Relaxed structures from a DFT study of interstitial H near the interface of amorphous Al2O3 on β-Ga2O3(-201)

They can include metastable forms and reference structures, such as a clean host or a free molecule. Learned potentials proposed many of the starting structures, and made any amorphous part.

A periodic cell (Al48Ga60HO162, charge -1), relaxed in r2SCAN:
271
Lattice="10.5862 0 0 0.3246 10.5813 0 0 0 25.3893" pbc="T T T"
Al 0.446 9.946 0.027
Ga 5.957 8.684 0.176
Ga 9.888 2.292 0.3
Ga 3.681 6.638 0.255
Ga 7.788 0.218 0.411
Ga 1.622 4.281 0.386
O 3.335 4.851 0.844
O 5.446 6.929 0.815
O 7.617 9.099 1.017
O 0.992 2.682 1.06
O 0.292 5.5 1.057
O 9.591 0.495 1.155
O 3.912 1.917 1.207
O 6.188 4.038 1.192
O 4.775 9.87 1.172
O 8.377 6.234 1.305
O 2.589 7.674 1.294
O 10.483 8.518 1.315
O 1.853 10.434 1.308
O 6.643 1.322 1.416
O 8.81 3.455 1.361
Ga 4.34 3.755 2.087
Ga 6.474 5.89 2.067
Ga 2.074 1.602 2.2
Ga 1.003 7.173 2.228
Ga 8.668 8.032 2.186
Ga 3.203 9.262 2.171
Ga 5.076 0.746 2.403
Ga 7.252 2.877 2.42
Ga 9.403 4.983 2.49
Ga 10.827 10.119 2.614
O 2.762 3.189 3.167
O 4.928 5.308 3.154
O 7.102 7.38 3.216
O 3.308 0.394 3.29
O 5.482 2.532 3.342
O 9.925 6.737 3.305
O 7.675 4.622 3.369
O 2.054 6.025 3.436
O 1.481 8.841 3.406
O 0.623 1.079 3.481
O 4.251 8.185 3.467
O 9.245 9.464 3.455
O 8.318 1.791 3.605
O 10.515 3.93 3.583
O 6.413 10.253 3.599
Ga 3.765 6.484 3.965
Ga 5.955 8.531 4.05
Ga 7.774 0.12 4.138
Ga 10.004 2.263 4.144
Ga 1.659 4.343 4.06
Ga 3.194 0.528 5.14
Ga 5.376 2.65 5.18
Ga 7.561 4.762 5.202
Ga 9.765 6.885 5.154
Ga 1.387 8.96 5.237
O 4.877 0.975 5.755
O 7.063 3.087 5.78
O 9.26 5.212 5.753
O 0.856 7.294 5.774
O 3.063 9.448 5.774
O 1.496 4.485 5.938
O 3.662 6.601 5.885
O 5.849 8.704 5.939
O 7.686 0.263 5.999
O 2.062 1.714 5.972
O 9.872 2.388 6.002
O 4.227 3.84 5.957
O 6.416 5.954 5.966
O 8.611 8.052 5.972
O 10.797 10.164 5.992
Ga 4.856 5.378 6.948
Ga 0.505 1.133 6.982
Ga 8.104 2.023 7.01
Ga 2.682 3.25 6.973
Ga 10.293 4.139 6.984
Ga 1.909 6.231 6.96
Ga 7.054 7.484 6.97
Ga 4.098 8.353 6.953
Ga 9.232 9.591 6.983
Ga 6.252 10.482 6.975
O 9.318 0.775 8.009
O 6.553 1.434 8.027
O 0.92 2.899 8
O 8.739 3.562 8.029
O 3.107 5.018 7.998
O 0.356 5.654 8.016
O 5.277 7.115 7.992
O 2.536 7.775 7.981
O 7.461 9.23 8
O 4.72 9.886 8.007
O 1.536 0.07 8.232
O 3.717 2.196 8.227
O 5.889 4.321 8.232
O 8.083 6.423 8.236
O 10.266 8.528 8.234
Ga 3.239 0.506 8.762
Ga 5.406 2.64 8.79
Ga 7.581 4.753 8.804
Ga 9.783 6.846 8.791
Ga 1.382 8.96 8.77
Ga 5.171 7.247 9.849
Ga 9.193 0.908 9.859
Ga 0.787 3.042 9.852
Ga 2.98 5.147 9.859
Ga 7.346 9.361 9.855
O 0.301 1.358 10.418
O 2.484 3.468 10.419
O 6.859 7.685 10.436
O 9.034 9.809 10.428
O 4.667 5.584 10.451
O 3.12 0.634 10.629
O 8.037 2.108 10.639
O 10.213 4.235 10.634
O 4.006 8.434 10.624
O 1.255 9.087 10.635
O 6.186 10.567 10.619
O 5.294 2.767 10.66
O 7.471 4.888 10.678
O 1.827 6.334 10.667
O 9.667 6.987 10.663
Ga 1.352 0.275 11.624
Ga 6.48 1.522 11.648
Ga 4.641 9.977 11.626
Ga 3.531 2.403 11.661
Ga 8.665 3.652 11.659
Ga 5.699 4.522 11.71
Ga 0.257 5.761 11.683
Ga 7.89 6.627 11.71
Ga 2.455 7.868 11.66
Ga 10.084 8.731 11.662
O 1.986 1.8 12.645
O 10.707 10.279 12.634
O 4.73 1.164 12.717
O 6.929 3.291 12.742
O 4.129 3.947 12.674
O 6.325 6.059 12.713
O 8.529 8.168 12.672
O 2.873 9.605 12.666
O 7.515 0.442 12.843
O 9.71 2.577 12.838
O 9.118 5.412 12.774
O 0.684 7.531 12.783
O 5.679 8.906 12.84
O 1.294 4.676 12.855
O 3.46 6.843 12.953
Ga 9.216 0.895 13.349
Ga 0.821 2.995 13.39
Ga 7.365 9.345 13.418
Ga 2.966 5.145 13.453
Ga 5.16 7.263 13.47
Al 2.787 9.726 14.432
Al 4.664 1.2 14.52
Al 6.887 3.373 14.54
Al 9.138 5.49 14.596
Al 0.558 7.635 14.595
O 4.443 10.141 14.939
O 6.292 1.751 14.999
O 1.29 0.236 15.143
O 8.547 3.87 15.071
O 0.188 5.968 15.114
O 9.082 0.972 15.185
O 0.737 2.906 15.219
O 5.669 4.523 15.217
O 2.161 8.229 15.152
O 2.881 5.04 15.261
O 8.012 6.669 15.322
O 5.335 7.362 15.318
O 7.261 9.48 15.259
O 3.522 2.298 15.357
O 9.983 8.746 15.398
Al 6.436 6.061 15.936
Al 1.851 1.704 16.013
Al 7.3 0.671 16.122
Al 4.063 3.886 16.101
Al 9.64 2.729 16.212
Al 5.562 9.042 16.167
Al 10.496 10.347 16.171
Al 1.365 5.149 16.445
Al 8.459 8.282 16.433
Al 2.335 8.302 16.955
O 5.63 0.116 17.052
O 0.106 1.364 17.122
O 7.972 2.262 17.05
O 10.487 4.166 17.182
O 8.718 10.192 17.235
O 1.51 6.776 17.339
O 6.748 8.069 17.348
O 3.944 9.028 17.254
O 2.661 4.168 17.424
O 6.934 5.239 17.41
O 2.596 1.014 17.542
O 1.031 9.443 17.452
O 5.101 3.494 17.663
O 9.313 7.177 17.707
Al 4.082 0.117 17.913
Al 6.98 3.385 18.106
Al 1.067 0.412 18.294
Al 8.218 5.926 18.381
Al 3.822 4.111 18.723
Al 0.335 7.406 18.694
Al 7.812 0.501 18.832
Al 10.239 4.086 18.919
O 8.483 4.234 18.988
Al 6.629 8.252 19.129
O 6.637 1.869 19.154
O 10.743 5.725 19.542
O 4.17 5.576 19.632
O 2.093 7.88 19.641
O 4.359 0.42 19.655
O 7.495 6.791 19.74
O 4.923 8.343 19.718
O 7.557 9.608 19.716
O 0.489 2.843 19.84
O 9.187 0.649 19.862
O 10.295 8.537 19.946
O 1.195 0.121 19.956
O 3.47 2.91 19.962
Al 3.611 7.178 20.114
Al 5.192 2.038 20.228
Al 1.952 3.052 20.818
O 5.773 3.719 20.838
Al 4.407 9.713 20.821
Al 10.571 1.224 20.893
Al 1.23 9.059 20.892
Al 9.062 9.579 20.892
Al 5.044 5.306 21.303
Al 0.375 5.833 21.293
Al 8.008 6.487 21.425
O 1.691 4.647 21.66
O 9.303 5.245 21.803
O 4.097 6.856 21.792
O 2.918 9.414 21.801
O 5.369 1.461 21.94
O 1.622 1.792 21.943
O 10.613 10.198 21.916
O 0.909 7.322 22.046
O 8.629 8.035 21.971
O 6.413 6.237 22.081
O 5.557 9.318 22.093
O 9.586 2.154 22.183
O 7.828 0.011 22.288
Al 5.653 3.119 22.645
Al 6.174 0.08 22.746
O 4.318 4.392 22.706
Al 9.028 3.698 22.796
Al 5.479 7.644 22.846
O 7.299 3.603 23.118
Al 9.282 0.634 23.204
Al 2.684 4.741 23.165
Al 3.101 9.41 23.606
Al 1.766 1.708 23.675
Al 8.611 8.257 23.739
Al 0.926 7.323 23.8
O 6.883 7.995 24.018
O 3.116 0.556 24.106
O 2.139 3.378 24.145
O 2.171 6.085 24.231
O 4.254 8.139 24.201
O 0.262 0.998 24.332
O 9.918 4.034 24.334
O 9.799 6.97 24.28
O 1.511 8.924 24.285
O 5.429 2.591 24.385
O 9.398 9.737 24.388
O 5.885 0 24.506
O 8.261 1.765 24.692
H 7.713 4.992 24.848
Al 7 3.341 24.95
Al 4.587 1.163 25.075
Al 9.303 5.499 25.256

A periodic cell (Al48Ga60HO162, charge -1), relaxed in r2SCAN:
271
Lattice="10.5862 0 0 0.3246 10.5813 0 0 0 25.3893" pbc="T T T"
Al 0.462 9.931 0.004
Ga 5.964 8.696 0.12
Ga 3.884 6.492 0.221
Ga 7.828 0.151 0.401
Ga 9.893 2.256 0.352
Ga 1.661 4.291 0.353
O 3.288 4.819 1
O 5.513 7.057 0.988
O 7.623 9.086 1.042
O 1 2.697 1.068
O 0.351 5.514 1.108
O 4.785 9.98 1.096
O 9.606 0.463 1.165
O 3.892 1.911 1.242
O 6.221 4.022 1.156
O 8.385 6.144 1.182
O 2.699 7.609 1.222
O 6.659 1.437 1.26
O 10.52 8.483 1.29
O 1.869 10.41 1.287
O 8.846 3.383 1.434
Ga 4.331 3.738 2.129
Ga 6.511 5.893 2.077
Ga 3.246 9.226 2.101
Ga 2.095 1.603 2.204
Ga 1.099 7.154 2.182
Ga 8.713 8.021 2.181
Ga 5.078 0.784 2.411
Ga 7.287 2.901 2.462
Ga 9.43 4.948 2.472
Ga 10.877 10.091 2.601
O 4.978 5.287 3.174
O 7.194 7.361 3.242
O 3.33 0.365 3.281
O 5.526 2.519 3.334
O 2.794 3.14 3.253
O 9.926 6.72 3.256
O 7.693 4.639 3.358
O 4.297 8.194 3.439
O 1.527 8.808 3.374
O 0.646 1.062 3.469
O 2.086 6.028 3.451
O 9.297 9.445 3.453
O 6.472 10.256 3.512
O 8.336 1.766 3.599
O 10.543 3.925 3.591
Ga 3.806 6.49 3.942
Ga 6.007 8.533 4.008
Ga 7.819 0.094 4.137
Ga 10.029 2.251 4.13
Ga 1.687 4.343 4.065
Ga 3.203 0.524 5.124
Ga 9.77 6.888 5.11
Ga 5.391 2.648 5.185
Ga 7.577 4.773 5.2
Ga 1.405 8.947 5.212
O 4.901 0.962 5.717
O 9.279 5.217 5.734
O 0.86 7.288 5.749
O 7.087 3.088 5.753
O 3.075 9.443 5.756
O 1.511 4.487 5.939
O 3.683 6.607 5.866
O 5.877 8.713 5.901
O 7.705 0.256 5.985
O 2.08 1.709 5.968
O 9.889 2.383 5.987
O 4.244 3.839 5.951
O 6.428 5.96 5.955
O 8.63 8.054 5.955
O 10.818 10.158 5.971
Ga 4.868 5.384 6.94
Ga 1.919 6.234 6.943
Ga 4.114 8.352 6.927
Ga 0.523 1.128 6.971
Ga 8.125 2.024 6.994
Ga 2.696 3.249 6.968
Ga 10.311 4.143 6.971
Ga 7.071 7.491 6.952
Ga 9.255 9.586 6.972
Ga 6.269 10.479 6.957
O 9.334 0.774 7.994
O 6.566 1.44 7.998
O 0.933 2.899 7.989
O 8.752 3.567 8.008
O 3.123 5.024 7.985
O 0.37 5.656 8.006
O 5.294 7.126 7.973
O 2.549 7.775 7.96
O 7.475 9.231 7.985
O 4.734 9.887 7.981
O 1.553 0.067 8.221
O 3.737 2.193 8.211
O 5.907 4.322 8.215
O 8.098 6.426 8.218
O 10.284 8.528 8.222
Ga 3.256 0.504 8.75
Ga 5.423 2.643 8.778
Ga 7.596 4.758 8.791
Ga 9.796 6.848 8.78
Ga 1.4 8.958 8.76
Ga 9.207 0.912 9.847
Ga 0.799 3.047 9.842
Ga 2.991 5.155 9.847
Ga 5.182 7.256 9.834
Ga 7.358 9.367 9.841
O 0.315 1.362 10.404
O 2.498 3.474 10.401
O 4.681 5.592 10.432
O 6.871 7.69 10.419
O 9.047 9.813 10.412
O 3.132 0.639 10.615
O 8.048 2.114 10.62
O 5.306 2.773 10.646
O 10.225 4.242 10.62
O 4.016 8.443 10.608
O 1.267 9.092 10.624
O 6.196 10.575 10.6
O 7.483 4.894 10.662
O 1.837 6.342 10.655
O 9.679 6.993 10.65
Ga 1.364 0.281 11.614
Ga 6.492 1.529 11.635
Ga 3.542 2.411 11.648
Ga 8.676 3.658 11.646
Ga 4.652 9.986 11.614
Ga 5.71 4.53 11.696
Ga 0.268 5.768 11.673
Ga 7.9 6.634 11.696
Ga 2.465 7.876 11.651
Ga 10.095 8.737 11.652
O 1.995 1.81 12.629
O 10.716 10.287 12.62
O 4.74 1.171 12.701
O 6.94 3.298 12.726
O 4.138 3.957 12.657
O 6.335 6.068 12.695
O 8.539 8.175 12.657
O 2.883 9.611 12.657
O 7.527 0.448 12.826
O 9.722 2.583 12.823
O 1.306 4.682 12.842
O 9.128 5.42 12.759
O 0.694 7.538 12.775
O 5.692 8.913 12.822
O 3.471 6.85 12.939
Ga 9.227 0.902 13.338
Ga 0.831 3.003 13.381
Ga 2.976 5.153 13.444
Ga 7.376 9.352 13.408
Ga 5.171 7.272 13.456
Al 2.794 9.734 14.427
Al 4.672 1.208 14.506
Al 6.894 3.382 14.526
Al 9.143 5.501 14.583
Al 0.566 7.644 14.59
O 4.453 10.15 14.923
O 6.3 1.76 14.98
O 1.3 0.254 15.129
O 8.555 3.88 15.054
O 0.194 5.975 15.101
O 9.091 0.981 15.173
O 0.746 2.925 15.21
O 5.676 4.534 15.198
O 2.167 8.238 15.151
O 7.269 9.49 15.247
O 3.53 2.31 15.34
O 2.889 5.053 15.253
O 8.017 6.681 15.303
O 5.34 7.373 15.302
O 9.99 8.756 15.389
Al 6.442 6.074 15.921
Al 1.86 1.72 16.003
Al 7.306 0.682 16.107
Al 4.07 3.897 16.085
Al 9.645 2.741 16.202
Al 5.565 9.053 16.156
Al 10.506 10.359 16.163
Al 1.363 5.154 16.435
Al 8.462 8.293 16.424
O 5.637 0.13 17.036
O 7.973 2.273 17.03
Al 2.339 8.309 16.962
O 0.113 1.38 17.111
O 10.483 4.178 17.177
O 3.95 9.045 17.244
O 8.723 10.205 17.225
O 1.502 6.78 17.332
O 6.745 8.078 17.332
O 2.652 4.163 17.41
O 6.942 5.246 17.389
O 1.044 9.466 17.436
O 2.608 1.034 17.535
O 5.1 3.51 17.644
O 9.31 7.186 17.695
Al 4.093 0.133 17.907
Al 6.98 3.393 18.085
Al 1.077 0.433 18.284
Al 8.223 5.928 18.369
Al 3.812 4.095 18.708
Al 0.326 7.409 18.695
Al 7.799 0.508 18.818
Al 10.227 4.089 18.915
O 8.472 4.231 18.973
O 6.626 1.879 19.129
Al 6.615 8.247 19.116
O 4.165 5.546 19.641
O 10.685 5.739 19.552
O 2.088 7.883 19.614
O 4.376 0.409 19.651
O 7.48 6.788 19.719
O 4.906 8.3 19.705
O 7.544 9.611 19.694
O 0.486 2.855 19.837
O 1.168 0.15 19.947
O 9.149 0.682 19.879
O 10.29 8.581 19.911
O 3.491 2.903 19.965
Al 3.585 7.148 20.13
Al 5.222 2.041 20.253
Al 1.959 3.065 20.822
Al 4.426 9.683 20.795
Al 10.54 1.266 20.898
O 5.858 3.693 20.907
Al 1.223 9.083 20.857
Al 9.053 9.592 20.87
Al 5.018 5.251 21.307
Al 0.317 5.815 21.309
Al 7.957 6.49 21.408
O 1.652 4.655 21.64
O 9.225 5.238 21.837
O 4.03 6.805 21.821
O 2.92 9.413 21.76
O 5.399 1.44 21.948
O 1.565 1.808 21.939
O 8.62 8.032 21.924
O 10.599 10.233 21.913
O 0.878 7.342 21.984
O 5.59 9.266 22.04
O 6.367 6.22 22.061
O 9.497 2.212 22.226
O 8.147 10.554 22.302
O 4.202 4.247 22.581
Al 6.159 0.033 22.729
Al 5.596 3.096 22.726
Al 8.881 3.732 22.895
Al 5.426 7.602 22.878
Al 9.261 0.651 23.208
Al 2.651 4.777 23.158
O 7.173 3.691 23.46
Al 3.086 9.428 23.563
Al 1.744 1.722 23.666
Al 0.913 7.349 23.729
Al 8.59 8.295 23.677
O 6.902 7.926 24.009
O 3.05 0.545 24.097
O 2.112 3.379 24.133
O 1.853 5.951 24.218
O 9.797 7.054 24.243
O 4.329 8.343 24.188
O 1.504 8.931 24.239
O 0.24 1.022 24.343
H 4.431 5.861 24.274
O 5.258 2.421 24.392
O 9.725 4.149 24.416
O 9.398 9.734 24.39
O 6.239 10.519 24.494
O 8.268 1.691 24.679
Al 4.492 0.97 25.137
Al 6.803 2.889 25.13
Al 9.562 5.667 25.298

A periodic cell (Al48Ga60HO162, charge -1), relaxed in r2SCAN:
271
Lattice="10.5862 0 0 0.3246 10.5813 0 0 0 25.3893" pbc="T T T"
Al 0.461 9.95 0.021
Ga 5.965 8.707 0.12
Ga 3.68 6.654 0.228
Ga 9.888 2.317 0.288
Ga 7.857 0.151 0.439
Ga 1.607 4.285 0.404
O 3.324 4.867 0.839
O 5.443 6.963 0.794
O 0.983 2.695 1.093
O 6.186 4.024 1.145
O 0.308 5.532 1.06
O 7.595 9.095 1.054
O 4.755 9.96 1.111
O 9.605 0.501 1.178
O 3.877 1.922 1.24
O 6.648 1.438 1.262
O 8.367 6.201 1.256
O 2.601 7.696 1.281
O 10.489 8.535 1.326
O 1.857 10.449 1.312
O 8.785 3.416 1.372
Ga 6.479 5.905 2.017
Ga 4.326 3.779 2.065
Ga 2.071 1.621 2.221
Ga 1.01 7.172 2.198
Ga 8.681 8.02 2.196
Ga 3.197 9.285 2.166
Ga 5.067 0.806 2.408
Ga 9.417 4.975 2.413
Ga 7.267 2.923 2.461
Ga 10.839 10.121 2.62
O 4.941 5.322 3.12
O 2.773 3.21 3.188
O 7.11 7.381 3.203
O 3.318 0.4 3.3
O 5.507 2.538 3.331
O 9.914 6.744 3.28
O 7.679 4.644 3.352
O 2.063 6.045 3.427
O 4.273 8.206 3.43
O 1.497 8.851 3.404
O 0.629 1.086 3.496
O 9.255 9.464 3.466
O 6.442 10.281 3.528
O 8.318 1.788 3.596
O 10.511 3.95 3.569
Ga 3.779 6.504 3.94
Ga 5.973 8.558 4.019
Ga 7.791 0.121 4.147
Ga 10.006 2.281 4.132
Ga 1.655 4.368 4.056
Ga 3.197 0.54 5.147
Ga 9.766 6.898 5.13
Ga 5.384 2.664 5.18
Ga 7.57 4.785 5.186
Ga 1.39 8.971 5.234
O 4.892 0.982 5.733
O 9.266 5.229 5.745
O 7.074 3.104 5.761
O 0.856 7.303 5.761
O 3.068 9.456 5.767
O 4.233 3.853 5.948
O 1.497 4.501 5.933
O 3.672 6.618 5.864
O 5.862 8.728 5.91
O 7.69 0.275 5.997
O 2.069 1.728 5.974
O 9.874 2.404 5.992
O 6.422 5.971 5.954
O 8.619 8.066 5.963
O 10.802 10.177 5.99
Ga 4.862 5.395 6.936
Ga 1.91 6.246 6.95
Ga 4.106 8.366 6.939
Ga 0.508 1.148 6.979
Ga 8.111 2.043 7.005
Ga 2.686 3.267 6.968
Ga 10.296 4.157 6.979
Ga 7.061 7.501 6.956
Ga 9.239 9.603 6.983
Ga 6.259 10.498 6.972
O 9.321 0.792 8.004
O 6.556 1.456 8.014
O 0.922 2.915 7.994
O 8.742 3.581 8.021
O 3.112 5.036 7.987
O 0.361 5.67 8.012
O 5.284 7.136 7.978
O 2.541 7.788 7.969
O 7.465 9.245 7.993
O 4.724 9.903 7.992
O 1.543 0.082 8.226
O 3.724 2.209 8.217
O 5.895 4.338 8.221
O 8.088 6.441 8.227
O 10.273 8.541 8.23
Ga 3.244 0.52 8.759
Ga 5.41 2.659 8.786
Ga 7.584 4.772 8.799
Ga 9.787 6.861 8.788
Ga 1.391 8.973 8.767
Ga 0.79 3.059 9.849
Ga 5.175 7.266 9.84
Ga 9.198 0.925 9.856
Ga 2.983 5.166 9.851
Ga 7.351 9.378 9.851
O 0.307 1.374 10.412
O 2.49 3.485 10.408
O 4.672 5.602 10.439
O 6.863 7.7 10.427
O 9.04 9.824 10.42
O 5.864 0.004 10.611
O 3.124 0.651 10.624
O 8.04 2.125 10.633
O 10.217 4.252 10.63
O 4.01 8.452 10.618
O 1.26 9.103 10.632
O 5.298 2.785 10.655
O 7.474 4.905 10.672
O 1.831 6.352 10.663
O 9.671 7.004 10.659
Ga 1.356 0.292 11.623
Ga 6.484 1.539 11.645
Ga 4.645 9.995 11.624
Ga 3.534 2.423 11.657
Ga 8.668 3.669 11.656
Ga 5.702 4.541 11.706
Ga 0.262 5.778 11.682
Ga 7.893 6.644 11.706
Ga 2.459 7.886 11.66
Ga 10.088 8.748 11.661
O 1.988 1.821 12.638
O 10.709 10.297 12.629
O 4.733 1.182 12.711
O 6.932 3.309 12.738
O 4.131 3.968 12.667
O 6.327 6.078 12.706
O 8.531 8.186 12.667
O 2.877 9.622 12.666
O 7.52 0.458 12.837
O 9.714 2.593 12.834
O 9.121 5.43 12.769
O 0.688 7.548 12.784
O 5.685 8.922 12.834
O 1.3 4.693 12.852
O 3.465 6.86 12.951
Ga 9.219 0.911 13.349
Ga 0.824 3.013 13.39
Ga 7.369 9.362 13.42
Ga 2.969 5.162 13.455
Ga 5.164 7.281 13.469
Al 2.791 9.742 14.437
Al 4.667 1.217 14.516
Al 6.89 3.389 14.539
Al 9.139 5.509 14.593
Al 0.563 7.652 14.601
O 4.449 10.158 14.935
O 6.295 1.767 14.992
O 1.294 0.26 15.139
O 8.551 3.888 15.064
O 0.19 5.983 15.11
O 9.085 0.986 15.184
O 0.74 2.931 15.219
O 5.672 4.54 15.215
O 2.163 8.247 15.161
O 2.884 5.057 15.263
O 8.014 6.686 15.319
O 5.338 7.38 15.316
O 7.265 9.495 15.26
O 3.525 2.316 15.353
O 9.986 8.762 15.402
Al 6.439 6.08 15.937
Al 1.853 1.726 16.012
Al 7.302 0.69 16.123
Al 4.066 3.903 16.1
Al 9.64 2.749 16.212
Al 5.564 9.059 16.17
Al 10.5 10.366 16.174
Al 1.361 5.162 16.446
Al 8.462 8.296 16.438
O 5.635 0.138 17.048
O 7.968 2.283 17.037
Al 2.335 8.321 16.973
O 0.106 1.389 17.121
O 10.483 4.184 17.187
O 8.717 10.212 17.24
O 1.502 6.789 17.338
O 6.75 8.081 17.349
O 3.947 9.054 17.252
O 2.656 4.176 17.425
O 6.933 5.255 17.41
O 1.037 9.476 17.449
O 2.599 1.042 17.546
O 5.098 3.508 17.663
O 9.311 7.188 17.711
Al 4.086 0.144 17.909
Al 6.979 3.397 18.097
Al 1.067 0.443 18.298
Al 8.218 5.935 18.387
Al 3.814 4.106 18.726
Al 0.332 7.409 18.703
Al 7.8 0.505 18.843
Al 10.228 4.096 18.925
O 8.473 4.239 18.984
Al 6.633 8.243 19.135
O 6.633 1.888 19.154
O 10.724 5.736 19.557
O 2.105 7.9 19.611
O 4.369 0.429 19.651
O 4.172 5.556 19.652
O 4.922 8.326 19.705
O 7.553 9.606 19.72
O 0.478 2.857 19.848
O 7.503 6.789 19.755
O 9.162 0.671 19.884
O 10.3 8.566 19.935
O 1.173 0.158 19.961
O 3.482 2.917 19.985
Al 3.605 7.167 20.119
Al 5.215 2.046 20.265
Al 1.945 3.055 20.823
Al 4.414 9.705 20.79
Al 10.53 1.261 20.92
O 5.804 3.702 20.931
Al 1.232 9.09 20.864
Al 9.06 9.579 20.901
Al 5.036 5.287 21.333
Al 0.351 5.814 21.313
Al 8.005 6.465 21.453
O 1.687 4.648 21.668
O 9.284 5.204 21.826
O 4.084 6.848 21.799
O 2.92 9.42 21.764
O 10.602 10.22 21.926
O 5.379 1.445 21.958
O 1.579 1.81 21.955
O 0.939 7.317 22.006
O 8.663 8.008 21.965
O 6.398 6.232 22.073
O 5.548 9.303 22.066
O 9.509 2.194 22.232
O 8.141 10.56 22.295
Al 6.162 0.047 22.749
Al 5.603 3.096 22.74
O 4.304 4.386 22.744
Al 5.487 7.64 22.833
Al 8.917 3.727 22.93
Al 9.246 0.639 23.222
Al 2.672 4.743 23.174
O 7.199 3.567 23.421
Al 3.114 9.417 23.558
Al 1.735 1.721 23.682
Al 8.65 8.224 23.731
Al 1.02 7.372 23.752
O 6.902 8.03 23.983
O 3.052 0.536 24.098
O 2.094 3.396 24.155
H 8.008 5.651 24.181
O 2.226 6.12 24.216
O 4.266 8.159 24.183
O 9.966 7.092 24.308
O 1.547 8.966 24.265
O 0.241 1.016 24.352
O 5.243 2.429 24.405
O 9.889 4.003 24.433
O 9.401 9.723 24.407
O 6.167 10.513 24.496
O 8.252 1.647 24.676
Al 4.475 0.985 25.141
Al 6.81 2.865 25.125
Al 9.307 5.627 25.131
